Relaxed structures from a DFT study of an adlayer of CH on Al-terminated Al3Ta(110)

They can include metastable forms and reference structures, such as a clean host or a free molecule. Learned potentials proposed many of the starting structures, and made any amorphous part.

A slab (Al66C9H9Ta18), relaxed in rev-vdW-DF2 with the first 48 atoms held:
102
Lattice="10.8783 0 0 -2.7196 12.8247 0 0 0 25" pbc="T T F"
Al 1.36 2.138 6
Al 4.079 2.138 6
Al 6.799 2.138 6
Al 9.518 2.138 6
Al -1.36 6.412 6
Al 1.36 6.412 6
Al 4.079 6.412 6
Al 6.799 6.412 6
Al -1.36 10.687 6
Al 1.36 10.687 6
Al 4.079 10.687 6
Al 6.799 10.687 6
Al 0 0 7.36
Ta 2.72 0 7.36
Al 5.439 0 7.36
Ta 8.159 0 7.36
Ta 0 4.275 7.36
Al 2.72 4.275 7.36
Ta 5.439 4.275 7.36
Al 8.159 4.275 7.36
Al 0 8.55 7.36
Ta 2.72 8.55 7.36
Al 5.439 8.55 7.36
Ta 8.159 8.55 7.36
Al 1.36 2.138 8.72
Al 4.079 2.138 8.72
Al 6.799 2.138 8.72
Al 9.518 2.138 8.72
Al -1.36 6.412 8.72
Al 1.36 6.412 8.72
Al 4.079 6.412 8.72
Al 6.799 6.412 8.72
Al -1.36 10.687 8.72
Al 1.36 10.687 8.72
Al 4.079 10.687 8.72
Al 6.799 10.687 8.72
Ta 0 0 10.079
Al 2.72 0 10.079
Ta 5.439 0 10.079
Al 8.159 0 10.079
Al 0 4.275 10.079
Ta 2.72 4.275 10.079
Al 5.439 4.275 10.079
Ta 8.159 4.275 10.079
Ta 0 8.55 10.079
Al 2.72 8.55 10.079
Ta 5.439 8.55 10.079
Al 8.159 8.55 10.079
Al 6.771 2.159 11.43
Al 9.484 2.152 11.443
Al 1.395 6.352 11.442
Al 4.094 6.408 11.423
Al -1.361 10.692 11.424
Al 1.361 10.66 11.438
Al 1.35 2.132 11.464
Al 4.059 2.13 11.45
Al -1.334 6.436 11.481
Al 6.785 6.472 11.461
Al 4.089 10.702 11.486
Al 6.792 10.728 11.47
Al 8.119 4.482 12.746
Ta 2.673 0.025 12.788
Al 10.836 0.027 12.808
Ta 5.394 4.31 12.772
Al 0.153 8.407 12.773
Ta 2.815 8.562 12.81
Al 2.712 4.253 12.854
Al 5.498 8.573 12.861
Al 2.618 12.683 12.862
Ta 8.056 0.004 12.955
Ta -0.015 4.28 12.972
Ta 8.272 8.557 12.989
Al 4.466 2.046 14.147
Al 7.105 2.513 14.086
Al 4.071 6.457 14.122
Al 1.026 10.566 14.147
Al 9.747 1.946 14.211
Al 1.409 2.182 14.203
Al 6.687 6.443 14.224
Al 1.563 6.501 14.184
Al 6.856 10.628 14.206
Al -1.532 10.981 14.156
Al -1.317 6.387 14.316
C -0.634 9.28 14.336
Al 4.114 10.531 14.273
C 6.159 0.857 14.389
C 8.772 3.61 14.437
C 2.891 1.08 14.768
C 5.37 5.09 14.774
C 2.545 9.571 14.818
C 0.202 5.382 14.91
C 8.113 7.506 14.913
C 5.49 11.787 14.872
H 6.097 0.303 15.338
H -0.56 8.771 15.31
H 8.769 4.159 15.392
H 2.922 0.612 15.759
H 5.317 4.761 15.819
H 2.514 9.098 15.809
H 0.16 4.941 15.912
H 8.192 7.915 15.928
H 5.305 12.181 15.878

A slab (Al66C9H9Ta18), relaxed in rev-vdW-DF2 with the first 48 atoms held:
102
Lattice="10.8783 0 0 -2.7196 12.8247 0 0 0 25" pbc="T T F"
Al 1.36 2.138 6
Al 4.079 2.138 6
Al 6.799 2.138 6
Al 9.518 2.138 6
Al -1.36 6.412 6
Al 1.36 6.412 6
Al 4.079 6.412 6
Al 6.799 6.412 6
Al -1.36 10.687 6
Al 1.36 10.687 6
Al 4.079 10.687 6
Al 6.799 10.687 6
Al 0 0 7.36
Ta 2.72 0 7.36
Al 5.439 0 7.36
Ta 8.159 0 7.36
Ta 0 4.275 7.36
Al 2.72 4.275 7.36
Ta 5.439 4.275 7.36
Al 8.159 4.275 7.36
Al 0 8.55 7.36
Ta 2.72 8.55 7.36
Al 5.439 8.55 7.36
Ta 8.159 8.55 7.36
Al 1.36 2.138 8.72
Al 4.079 2.138 8.72
Al 6.799 2.138 8.72
Al 9.518 2.138 8.72
Al -1.36 6.412 8.72
Al 1.36 6.412 8.72
Al 4.079 6.412 8.72
Al 6.799 6.412 8.72
Al -1.36 10.687 8.72
Al 1.36 10.687 8.72
Al 4.079 10.687 8.72
Al 6.799 10.687 8.72
Ta 0 0 10.079
Al 2.72 0 10.079
Ta 5.439 0 10.079
Al 8.159 0 10.079
Al 0 4.275 10.079
Ta 2.72 4.275 10.079
Al 5.439 4.275 10.079
Ta 8.159 4.275 10.079
Ta 0 8.55 10.079
Al 2.72 8.55 10.079
Ta 5.439 8.55 10.079
Al 8.159 8.55 10.079
Al 1.381 2.136 11.425
Al 9.5 2.161 11.435
Al 1.355 6.399 11.395
Al 4.077 6.41 11.38
Al 6.818 6.422 11.449
Al -1.383 10.671 11.447
Al 1.342 10.69 11.431
Al 4.055 10.668 11.441
Al 6.775 10.693 11.443
Al 6.825 2.148 11.456
Al 4.098 2.163 11.469
Al 9.491 6.38 11.454
Al -0.036 0.239 12.806
Al 5.415 0.19 12.825
Ta 0.039 4.257 12.754
Al 2.902 4.278 12.761
Al -0.038 8.28 12.84
Al 5.396 8.341 12.836
Ta 2.672 8.508 12.759
Ta 8.111 0.029 12.901
Ta 2.67 0.053 12.942
Ta 5.562 4.272 12.871
Al 8.255 4.311 12.872
Ta 8.081 8.495 12.927
Al -0.793 10.419 14.045
Al 4.057 6.466 14.08
Al 4.57 10.38 14.085
Al 1.905 10.895 14.054
Al 7.303 10.977 14.053
Al 4.189 2.17 14.231
Al 6.93 2.183 14.218
Al 9.647 2.274 14.213
Al 6.728 6.231 14.231
Al 1.386 6.362 14.168
Al 1.298 2.316 14.284
C 1.665 4.322 14.272
Al -1.193 6.298 14.255
C 0.893 9.283 14.388
C 6.285 9.384 14.39
C -1.885 12.013 14.36
C 3.544 11.983 14.403
C 8.361 0.994 14.838
C 8.192 7.35 14.84
C 2.723 1.148 14.863
C 5.575 3.364 14.877
H 0.822 8.729 15.338
H 6.217 8.801 15.322
H -1.944 12.574 15.305
H 3.491 12.56 15.338
H 1.887 4.309 15.354
H 8.165 0.614 15.849
H 8.086 7.833 15.819
H 2.638 0.691 15.855
H 5.562 3.753 15.9

A slab (Al66C9H9Ta18), relaxed in rev-vdW-DF2 with the first 48 atoms held:
102
Lattice="10.8783 0 0 -2.7196 12.8247 0 0 0 25" pbc="T T F"
Al 1.36 2.138 6
Al 4.079 2.138 6
Al 6.799 2.138 6
Al 9.518 2.138 6
Al -1.36 6.412 6
Al 1.36 6.412 6
Al 4.079 6.412 6
Al 6.799 6.412 6
Al -1.36 10.687 6
Al 1.36 10.687 6
Al 4.079 10.687 6
Al 6.799 10.687 6
Al 0 0 7.36
Ta 2.72 0 7.36
Al 5.439 0 7.36
Ta 8.159 0 7.36
Ta 0 4.275 7.36
Al 2.72 4.275 7.36
Ta 5.439 4.275 7.36
Al 8.159 4.275 7.36
Al 0 8.55 7.36
Ta 2.72 8.55 7.36
Al 5.439 8.55 7.36
Ta 8.159 8.55 7.36
Al 1.36 2.138 8.72
Al 4.079 2.138 8.72
Al 6.799 2.138 8.72
Al 9.518 2.138 8.72
Al -1.36 6.412 8.72
Al 1.36 6.412 8.72
Al 4.079 6.412 8.72
Al 6.799 6.412 8.72
Al -1.36 10.687 8.72
Al 1.36 10.687 8.72
Al 4.079 10.687 8.72
Al 6.799 10.687 8.72
Ta 0 0 10.079
Al 2.72 0 10.079
Ta 5.439 0 10.079
Al 8.159 0 10.079
Al 0 4.275 10.079
Ta 2.72 4.275 10.079
Al 5.439 4.275 10.079
Ta 8.159 4.275 10.079
Ta 0 8.55 10.079
Al 2.72 8.55 10.079
Ta 5.439 8.55 10.079
Al 8.159 8.55 10.079
Al 1.343 2.122 11.437
Al 4.065 2.119 11.431
Al 9.51 2.142 11.403
Al 6.778 2.151 11.439
Al 1.388 6.379 11.43
Al 4.1 6.404 11.423
Al -1.372 10.696 11.422
Al 1.344 10.662 11.44
Al -1.341 6.44 11.474
Al 6.816 6.458 11.459
Al 4.063 10.696 11.495
Al 6.782 10.731 11.481
Ta 2.624 0.051 12.801
Al 10.771 0.105 12.845
Al 2.645 4.232 12.786
Ta 0.031 4.329 12.84
Ta 5.46 4.292 12.842
Al 8.296 4.303 12.764
Al 0.113 8.403 12.768
Ta 2.776 8.543 12.821
Al 5.478 8.563 12.849
Al 2.578 12.71 12.893
Ta 8.03 0.011 12.97
Ta 8.242 8.527 13
Al 9.613 2.132 14.111
Al 0.976 10.57 14.136
Al -1.584 10.982 14.138
Al 4.308 2.057 14.201
Al 1.263 2.205 14.151
Al 4.084 6.397 14.218
Al 1.524 6.532 14.191
Al 6.819 10.655 14.2
Al 7.137 2.363 14.28
C 3.929 4.22 14.306
C 7.029 4.409 14.3
Al 9.478 6.289 14.281
Al 6.573 6.465 14.332
C -0.682 9.277 14.326
Al 4.072 10.495 14.282
C 5.935 0.906 14.502
C 2.704 1.082 14.762
C 0.166 5.326 14.847
C 2.485 9.556 14.808
C 8.084 7.501 14.906
C 5.411 11.766 14.874
H 3.552 4.171 15.34
H -0.586 8.76 15.294
H 5.921 0.288 15.412
H 7.362 4.466 15.354
H 2.774 0.639 15.763
H 0.207 4.871 15.843
H 2.429 9.088 15.8
H 8.262 7.912 15.907
H 5.274 12.186 15.876

A slab (Al66C9H9Ta18), relaxed in rev-vdW-DF2 with the first 48 atoms held:
102
Lattice="10.8783 0 0 -2.7196 12.8247 0 0 0 25" pbc="T T F"
Al 1.36 2.138 6
Al 4.079 2.138 6
Al 6.799 2.138 6
Al 9.518 2.138 6
Al -1.36 6.412 6
Al 1.36 6.412 6
Al 4.079 6.412 6
Al 6.799 6.412 6
Al -1.36 10.687 6
Al 1.36 10.687 6
Al 4.079 10.687 6
Al 6.799 10.687 6
Al 0 0 7.36
Ta 2.72 0 7.36
Al 5.439 0 7.36
Ta 8.159 0 7.36
Ta 0 4.275 7.36
Al 2.72 4.275 7.36
Ta 5.439 4.275 7.36
Al 8.159 4.275 7.36
Al 0 8.55 7.36
Ta 2.72 8.55 7.36
Al 5.439 8.55 7.36
Ta 8.159 8.55 7.36
Al 1.36 2.138 8.72
Al 4.079 2.138 8.72
Al 6.799 2.138 8.72
Al 9.518 2.138 8.72
Al -1.36 6.412 8.72
Al 1.36 6.412 8.72
Al 4.079 6.412 8.72
Al 6.799 6.412 8.72
Al -1.36 10.687 8.72
Al 1.36 10.687 8.72
Al 4.079 10.687 8.72
Al 6.799 10.687 8.72
Ta 0 0 10.079
Al 2.72 0 10.079
Ta 5.439 0 10.079
Al 8.159 0 10.079
Al 0 4.275 10.079
Ta 2.72 4.275 10.079
Al 5.439 4.275 10.079
Ta 8.159 4.275 10.079
Ta 0 8.55 10.079
Al 2.72 8.55 10.079
Ta 5.439 8.55 10.079
Al 8.159 8.55 10.079
Al 4.069 2.139 11.448
Al 6.79 2.178 11.413
Al 9.496 2.151 11.446
Al -1.321 6.426 11.44
Al 6.764 6.449 11.418
Al -1.349 10.676 11.431
Al 1.359 10.661 11.442
Al 1.354 2.119 11.476
Al 1.367 6.413 11.525
Al 4.075 6.431 11.482
Al 4.091 10.704 11.501
Al 6.8 10.699 11.473
Ta 5.405 4.311 12.712
Al 8.105 4.567 12.743
Ta 2.713 0.016 12.772
Al 0.054 8.582 12.812
Al 5.472 8.569 12.848
Ta 8.206 8.576 12.839
Al -2.688 12.79 12.827
Al 2.679 12.784 12.823
Al 2.713 4.225 12.861
Ta 8.136 0.003 12.952
Ta -0.076 4.273 13.005
Ta 2.751 8.551 13.148
Al 7.109 2.58 14.058
Al 1.277 10.863 14.14
Al 9.758 1.923 14.191
Al 1.408 2.142 14.228
Al 4.475 2.087 14.158
Al 4.182 6.193 14.198
Al 6.877 6.614 14.213
Al -1.354 6.732 14.24
Al 6.919 10.638 14.216
Al -1.279 10.852 14.159
C 8.806 3.606 14.343
Al 1.417 6.3 14.252
Al 4.198 10.613 14.272
C 6.204 0.92 14.384
C 2.929 1.087 14.777
C 5.761 5.144 14.776
C -0.13 5.435 14.92
C 8.389 9.527 14.851
C 5.577 11.851 14.862
C 2.86 7.322 14.961
C 2.627 9.876 15.02
H 6.161 0.344 15.321
H 8.764 4.18 15.278
H 2.947 0.598 15.759
H 5.668 4.75 15.797
H -0.225 4.983 15.912
H 8.359 9.138 15.876
H 5.451 12.213 15.889
H 2.877 7.599 16.02
H 2.58 9.538 16.059

A slab (Al66C12H12Ta18), relaxed in rev-vdW-DF2 with the first 48 atoms held:
108
Lattice="10.8783 0 0 -2.7196 12.8247 0 0 0 25" pbc="T T F"
Al 1.36 2.138 6
Al 4.079 2.138 6
Al 6.799 2.138 6
Al 9.518 2.138 6
Al -1.36 6.412 6
Al 1.36 6.412 6
Al 4.079 6.412 6
Al 6.799 6.412 6
Al -1.36 10.687 6
Al 1.36 10.687 6
Al 4.079 10.687 6
Al 6.799 10.687 6
Al 0 0 7.36
Ta 2.72 0 7.36
Al 5.439 0 7.36
Ta 8.159 0 7.36
Ta 0 4.275 7.36
Al 2.72 4.275 7.36
Ta 5.439 4.275 7.36
Al 8.159 4.275 7.36
Al 0 8.55 7.36
Ta 2.72 8.55 7.36
Al 5.439 8.55 7.36
Ta 8.159 8.55 7.36
Al 1.36 2.138 8.72
Al 4.079 2.138 8.72
Al 6.799 2.138 8.72
Al 9.518 2.138 8.72
Al -1.36 6.412 8.72
Al 1.36 6.412 8.72
Al 4.079 6.412 8.72
Al 6.799 6.412 8.72
Al -1.36 10.687 8.72
Al 1.36 10.687 8.72
Al 4.079 10.687 8.72
Al 6.799 10.687 8.72
Ta 0 0 10.079
Al 2.72 0 10.079
Ta 5.439 0 10.079
Al 8.159 0 10.079
Al 0 4.275 10.079
Ta 2.72 4.275 10.079
Al 5.439 4.275 10.079
Ta 8.159 4.275 10.079
Ta 0 8.55 10.079
Al 2.72 8.55 10.079
Ta 5.439 8.55 10.079
Al 8.159 8.55 10.079
Al 4.099 2.121 11.448
Al 4.059 6.389 11.443
Al -1.4 10.686 11.426
Al 1.315 10.7 11.412
Al 4.041 10.661 11.441
Al 6.762 10.69 11.42
Al 1.366 2.145 11.46
Al 6.832 2.153 11.455
Al 9.521 2.175 11.476
Al 1.373 6.418 11.456
Al 6.841 6.396 11.454
Al 9.515 6.394 11.456
Al 2.887 4.116 12.741
Al 5.394 0.116 12.773
Al 10.798 0.151 12.788
Al -0.081 8.328 12.809
Al 5.385 8.356 12.768
Ta 8.073 8.544 12.833
Ta 2.615 8.552 12.815
Ta 2.626 0.007 12.889
Al 8.293 4.296 12.872
Ta 5.341 12.797 12.857
Ta 0.174 4.291 12.952
Ta 5.584 4.311 13.099
Al 6.968 2.132 14.146
Al 4.388 10.298 14.133
Al -1.039 10.399 14.064
Al 7.113 10.945 14.08
Al 1.673 10.981 14.081
Al 4.184 2.061 14.197
Al 9.563 2.221 14.238
Al 3.806 6.215 14.201
Al 7.026 6.404 14.191
Al 1.413 2.113 14.256
C 2.142 5.022 14.323
Al -1.173 6.289 14.345
C 6.12 9.319 14.397
C 0.656 9.382 14.412
C 3.399 11.922 14.426
C -2.09 11.975 14.433
Al 1.28 6.773 14.55
C 3.073 7.988 14.742
C 8.324 0.854 14.789
C 8.417 7.682 14.774
C 2.811 0.922 14.862
C 0.084 3.296 14.939
C 5.484 5.588 14.908
C 5.577 3.085 14.971
H 2.22 4.413 15.238
H 6.124 8.711 15.314
H 3.394 12.547 15.331
H 0.693 8.872 15.391
H -2.087 12.565 15.36
H 8.11 0.53 15.816
H 8.163 8.06 15.774
H 3.22 8.219 15.808
H 2.671 0.541 15.881
H 5.556 3.369 16.027
H 0.184 3.704 15.952
H 5.425 5.308 15.968

A slab (Al66C12H12Ta18), relaxed in rev-vdW-DF2 with the first 48 atoms held:
108
Lattice="10.8783 0 0 -2.7196 12.8247 0 0 0 25" pbc="T T F"
Al 1.36 2.138 6
Al 4.079 2.138 6
Al 6.799 2.138 6
Al 9.518 2.138 6
Al -1.36 6.412 6
Al 1.36 6.412 6
Al 4.079 6.412 6
Al 6.799 6.412 6
Al -1.36 10.687 6
Al 1.36 10.687 6
Al 4.079 10.687 6
Al 6.799 10.687 6
Al 0 0 7.36
Ta 2.72 0 7.36
Al 5.439 0 7.36
Ta 8.159 0 7.36
Ta 0 4.275 7.36
Al 2.72 4.275 7.36
Ta 5.439 4.275 7.36
Al 8.159 4.275 7.36
Al 0 8.55 7.36
Ta 2.72 8.55 7.36
Al 5.439 8.55 7.36
Ta 8.159 8.55 7.36
Al 1.36 2.138 8.72
Al 4.079 2.138 8.72
Al 6.799 2.138 8.72
Al 9.518 2.138 8.72
Al -1.36 6.412 8.72
Al 1.36 6.412 8.72
Al 4.079 6.412 8.72
Al 6.799 6.412 8.72
Al -1.36 10.687 8.72
Al 1.36 10.687 8.72
Al 4.079 10.687 8.72
Al 6.799 10.687 8.72
Ta 0 0 10.079
Al 2.72 0 10.079
Ta 5.439 0 10.079
Al 8.159 0 10.079
Al 0 4.275 10.079
Ta 2.72 4.275 10.079
Al 5.439 4.275 10.079
Ta 8.159 4.275 10.079
Ta 0 8.55 10.079
Al 2.72 8.55 10.079
Ta 5.439 8.55 10.079
Al 8.159 8.55 10.079
Al 1.357 2.11 11.41
Al 4.092 2.11 11.401
Al 6.82 2.163 11.433
Al 1.337 6.378 11.37
Al 1.336 10.658 11.447
Al 4.093 10.729 11.431
Al 9.515 2.176 11.482
Al 4.063 6.389 11.5
Al 6.779 6.429 11.458
Al -1.365 6.457 11.542
Al -1.36 10.647 11.487
Al 6.806 10.702 11.503
Ta 5.409 4.157 12.714
Al 2.711 12.634 12.665
Al -2.655 12.71 12.682
Ta 8.192 0.083 12.777
Ta 0.065 4.194 12.76
Ta 2.666 8.591 12.785
Al 5.34 8.65 12.768
Ta 2.748 0.008 12.912
Al 8.196 4.524 12.921
Al -0.021 8.589 12.906
Ta 8.12 8.594 13.137
Al 2.783 3.521 13.391
Al 2.22 6.052 13.81
Al 4.626 1.819 14.034
Al 0.914 1.786 14.137
Al 6.981 2.411 14.203
Al 5.1 6.28 14.155
Al 1.451 10.594 14.209
Al -1.263 10.66 14.213
C 6.343 0.455 14.338
Al -0.405 6.335 14.273
C 1.17 7.622 14.288
Al 4.24 11.141 14.321
C 10.045 0.61 14.388
C 6.798 4.932 14.372
C 6.148 7.944 14.401
Al 6.771 11.24 14.389
Al 9.366 2.534 14.52
C 3.717 4.959 14.451
C 2.783 1.781 14.589
C 0.194 3.69 14.732
C 3.111 9.66 14.705
C 0.146 11.826 14.852
Al 7.486 6.639 15.034
C 8.01 9.956 14.963
C 9.166 7.377 15.164
H 5.849 8.646 15.198
H 6.912 4.319 15.297
H 1.128 8.109 15.28
H 6.179 0.124 15.389
H 10.192 0.179 15.408
H 3.729 4.479 15.446
H 2.814 1.655 15.694
H 0.591 3.857 15.744
H 3.026 9.15 15.676
H -1.354 8.094 15.909
H 0.117 12.236 15.87
H 8.005 9.535 15.974

A slab (Al66C12H12Ta18), relaxed in rev-vdW-DF2 with the first 48 atoms held:
108
Lattice="10.8783 0 0 -2.7196 12.8247 0 0 0 25" pbc="T T F"
Al 1.36 2.138 6
Al 4.079 2.138 6
Al 6.799 2.138 6
Al 9.518 2.138 6
Al -1.36 6.412 6
Al 1.36 6.412 6
Al 4.079 6.412 6
Al 6.799 6.412 6
Al -1.36 10.687 6
Al 1.36 10.687 6
Al 4.079 10.687 6
Al 6.799 10.687 6
Al 0 0 7.36
Ta 2.72 0 7.36
Al 5.439 0 7.36
Ta 8.159 0 7.36
Ta 0 4.275 7.36
Al 2.72 4.275 7.36
Ta 5.439 4.275 7.36
Al 8.159 4.275 7.36
Al 0 8.55 7.36
Ta 2.72 8.55 7.36
Al 5.439 8.55 7.36
Ta 8.159 8.55 7.36
Al 1.36 2.138 8.72
Al 4.079 2.138 8.72
Al 6.799 2.138 8.72
Al 9.518 2.138 8.72
Al -1.36 6.412 8.72
Al 1.36 6.412 8.72
Al 4.079 6.412 8.72
Al 6.799 6.412 8.72
Al -1.36 10.687 8.72
Al 1.36 10.687 8.72
Al 4.079 10.687 8.72
Al 6.799 10.687 8.72
Ta 0 0 10.079
Al 2.72 0 10.079
Ta 5.439 0 10.079
Al 8.159 0 10.079
Al 0 4.275 10.079
Ta 2.72 4.275 10.079
Al 5.439 4.275 10.079
Ta 8.159 4.275 10.079
Ta 0 8.55 10.079
Al 2.72 8.55 10.079
Ta 5.439 8.55 10.079
Al 8.159 8.55 10.079
Al 1.348 2.112 11.406
Al 4.104 2.102 11.392
Al 6.833 2.161 11.424
Al 1.317 6.389 11.378
Al 4.074 10.719 11.447
Al 9.52 2.177 11.478
Al 4.07 6.392 11.488
Al 6.796 6.427 11.469
Al 9.511 6.399 11.543
Al -1.364 10.676 11.479
Al 1.303 10.652 11.473
Al 6.796 10.737 11.504
Ta 0.111 4.214 12.637
Al 0.03 0.013 12.715
Ta 5.435 4.16 12.715
Al 2.679 12.649 12.662
Ta 8.162 0.079 12.773
Ta 2.58 8.549 12.85
Al 5.289 8.627 12.796
Ta 2.738 0.02 12.906
Al 8.259 4.379 12.883
Ta 8.082 8.677 12.968
Al -0.108 8.371 13.189
Al 2.786 3.514 13.28
Al 2.312 5.957 13.741
Al 4.613 1.853 14.047
Al 0.85 2.041 14.129
Al 7.024 2.363 14.173
Al 1.402 10.611 14.218
Al -1.289 10.719 14.153
C 6.325 0.451 14.335
C 6.876 4.927 14.328
Al 5.192 6.235 14.262
Al 4.214 11.146 14.321
C 10.037 0.797 14.411
C 3.809 4.89 14.415
C 6.213 7.931 14.384
Al 6.76 11.29 14.377
C 2.738 1.801 14.537
Al -0.205 5.996 14.529
C 1.376 7.476 14.458
Al 7.717 6.646 14.608
C -1.458 7.503 14.666
Al 9.365 2.734 14.816
C 3.057 9.709 14.755
C 0.107 11.88 14.845
C 7.995 9.987 14.878
C 0.05 3.941 14.95
H 5.992 8.596 15.233
H 6.987 4.373 15.283
H 6.147 0.122 15.383
H 10.234 0.271 15.38
H 3.752 4.375 15.39
H 1.364 7.96 15.449
H 2.741 1.664 15.642
H -1.28 8.129 15.559
H 0.856 3.927 15.711
H 3.023 9.219 15.737
H 8.023 9.508 15.864
H 0.057 12.261 15.873

A slab (Al66C12H12Ta18), relaxed in rev-vdW-DF2 with the first 48 atoms held:
108
Lattice="10.8783 0 0 -2.7196 12.8247 0 0 0 25" pbc="T T F"
Al 1.36 2.138 6
Al 4.079 2.138 6
Al 6.799 2.138 6
Al 9.518 2.138 6
Al -1.36 6.412 6
Al 1.36 6.412 6
Al 4.079 6.412 6
Al 6.799 6.412 6
Al -1.36 10.687 6
Al 1.36 10.687 6
Al 4.079 10.687 6
Al 6.799 10.687 6
Al 0 0 7.36
Ta 2.72 0 7.36
Al 5.439 0 7.36
Ta 8.159 0 7.36
Ta 0 4.275 7.36
Al 2.72 4.275 7.36
Ta 5.439 4.275 7.36
Al 8.159 4.275 7.36
Al 0 8.55 7.36
Ta 2.72 8.55 7.36
Al 5.439 8.55 7.36
Ta 8.159 8.55 7.36
Al 1.36 2.138 8.72
Al 4.079 2.138 8.72
Al 6.799 2.138 8.72
Al 9.518 2.138 8.72
Al -1.36 6.412 8.72
Al 1.36 6.412 8.72
Al 4.079 6.412 8.72
Al 6.799 6.412 8.72
Al -1.36 10.687 8.72
Al 1.36 10.687 8.72
Al 4.079 10.687 8.72
Al 6.799 10.687 8.72
Ta 0 0 10.079
Al 2.72 0 10.079
Ta 5.439 0 10.079
Al 8.159 0 10.079
Al 0 4.275 10.079
Ta 2.72 4.275 10.079
Al 5.439 4.275 10.079
Ta 8.159 4.275 10.079
Ta 0 8.55 10.079
Al 2.72 8.55 10.079
Ta 5.439 8.55 10.079
Al 8.159 8.55 10.079
Al 1.352 2.106 11.437
Al 4.067 6.436 11.414
Al 1.341 10.664 11.445
Al 4.088 2.15 11.479
Al 9.51 2.143 11.465
Al 6.79 2.187 11.496
Al 1.357 6.405 11.454
Al 6.782 6.381 11.487
Al 9.476 6.387 11.499
Al -1.354 10.625 11.492
Al 4.094 10.737 11.468
Al 6.813 10.712 11.502
Ta 0.002 4.23 12.641
Ta 2.74 8.597 12.741
Al 8.156 4.21 12.755
Ta 5.343 4.326 12.808
Al 5.452 8.641 12.779
Al -2.671 12.752 12.774
Al 2.725 12.75 12.776
Al 2.659 4.115 12.903
Ta 8.175 0.065 13.047
Al -0.042 8.239 13.045
Ta 8.07 8.51 12.969
Ta 0.035 12.816 13.001
Al 1.05 2.069 14.131
Al 4.355 6.765 14.087
Al 1.377 10.466 14.14
Al 4.53 2.11 14.207
Al 1.524 6.23 14.15
Al 4.119 10.536 14.216
Al -1.259 10.552 14.165
Al 6.836 10.689 14.23
C 6.2 0.872 14.368
C 10.22 0.89 14.386
C 6.19 7.538 14.406
C 3.253 5.246 14.464
Al 9.46 2.701 14.607
Al 6.985 5.726 14.624
C 0.085 4.071 14.723
Al 9.578 5.735 14.688
C 2.784 1.521 14.755
Al 7.063 2.6 14.76
C -0.033 7.206 14.842
C 2.765 9.179 14.767
C 5.729 3.982 14.908
C 8.215 9.5 14.88
C 0.126 11.708 14.865
C 5.412 11.707 14.953
H 6.088 0.206 15.242
H 10.278 0.266 15.294
H 6.175 8.189 15.298
H 3.299 4.638 15.376
H 0.711 4.147 15.631
H -0.022 7.965 15.639
H 2.743 1.155 15.796
H 5.075 4.167 15.771
H 2.728 8.896 15.828
H 8.067 9.119 15.898
H 0.116 12.001 15.921
H 5.39 12.114 15.971

A slab (Al66C13H13Ta18), relaxed in rev-vdW-DF2 with the first 48 atoms held:
110
Lattice="10.8783 0 0 -2.7196 12.8247 0 0 0 25" pbc="T T F"
Al 1.36 2.138 6
Al 4.079 2.138 6
Al 6.799 2.138 6
Al 9.518 2.138 6
Al -1.36 6.412 6
Al 1.36 6.412 6
Al 4.079 6.412 6
Al 6.799 6.412 6
Al -1.36 10.687 6
Al 1.36 10.687 6
Al 4.079 10.687 6
Al 6.799 10.687 6
Al 0 0 7.36
Ta 2.72 0 7.36
Al 5.439 0 7.36
Ta 8.159 0 7.36
Ta 0 4.275 7.36
Al 2.72 4.275 7.36
Ta 5.439 4.275 7.36
Al 8.159 4.275 7.36
Al 0 8.55 7.36
Ta 2.72 8.55 7.36
Al 5.439 8.55 7.36
Ta 8.159 8.55 7.36
Al 1.36 2.138 8.72
Al 4.079 2.138 8.72
Al 6.799 2.138 8.72
Al 9.518 2.138 8.72
Al -1.36 6.412 8.72
Al 1.36 6.412 8.72
Al 4.079 6.412 8.72
Al 6.799 6.412 8.72
Al -1.36 10.687 8.72
Al 1.36 10.687 8.72
Al 4.079 10.687 8.72
Al 6.799 10.687 8.72
Ta 0 0 10.079
Al 2.72 0 10.079
Ta 5.439 0 10.079
Al 8.159 0 10.079
Al 0 4.275 10.079
Ta 2.72 4.275 10.079
Al 5.439 4.275 10.079
Ta 8.159 4.275 10.079
Ta 0 8.55 10.079
Al 2.72 8.55 10.079
Ta 5.439 8.55 10.079
Al 8.159 8.55 10.079
Al 1.348 2.122 11.435
Al 1.316 6.383 11.386
Al 4.042 6.405 11.411
Al 9.47 6.423 11.411
Al -1.345 10.662 11.449
Al 1.378 10.679 11.439
Al 9.536 2.145 11.472
Al 4.101 2.155 11.463
Al 6.782 2.157 11.457
Al 6.772 6.364 11.524
Al 4.098 10.708 11.48
Al 6.808 10.685 11.485
Ta -0.051 4.263 12.724
Ta 5.305 4.307 12.741
Al -2.605 12.647 12.712
Al 2.801 12.725 12.75
Al 8.111 4.082 12.803
Al 5.449 8.612 12.81
Al -0.034 8.666 12.762
Ta 2.812 0.027 12.921
Ta 8.122 8.52 12.873
Ta 2.643 8.553 12.93
Ta 8.258 0.061 13.134
Al 2.648 3.513 13.497
Al 1.771 6.032 13.927
Al -0.978 6.667 14.033
Al 4.432 6.665 14.037
Al 4.856 2.099 14.144
Al 4.213 10.54 14.201
Al 6.878 10.519 14.245
Al -1.236 10.631 14.182
Al 1.449 10.755 14.183
Al 1.08 1.633 14.312
C 10.194 0.646 14.358
C 6.387 0.771 14.355
C 3.438 5.077 14.41
C 6.239 7.45 14.41
C 0.754 7.63 14.356
Al 9.605 2.557 14.514
C 8.92 5.081 14.456
Al 6.976 5.622 14.518
C 3.005 1.733 14.555
C 0.577 3.539 14.599
C 8.355 9.385 14.849
C 5.917 3.856 14.938
C 2.762 9.494 14.857
C 0.065 11.862 14.887
C 5.56 11.635 14.978
Al 7.253 2.446 15.056
H 6.162 0.099 15.207
H 10.242 0.049 15.283
H 6.218 8.103 15.303
H 0.724 8.196 15.297
H 9.165 4.587 15.414
H 3.556 4.682 15.433
H 0.761 3.951 15.607
H 2.941 1.569 15.659
H 5.214 4.041 15.769
H 8.203 9.041 15.881
H 2.553 9.162 15.881
H 0.059 12.249 15.915
H 5.494 12.011 16.007
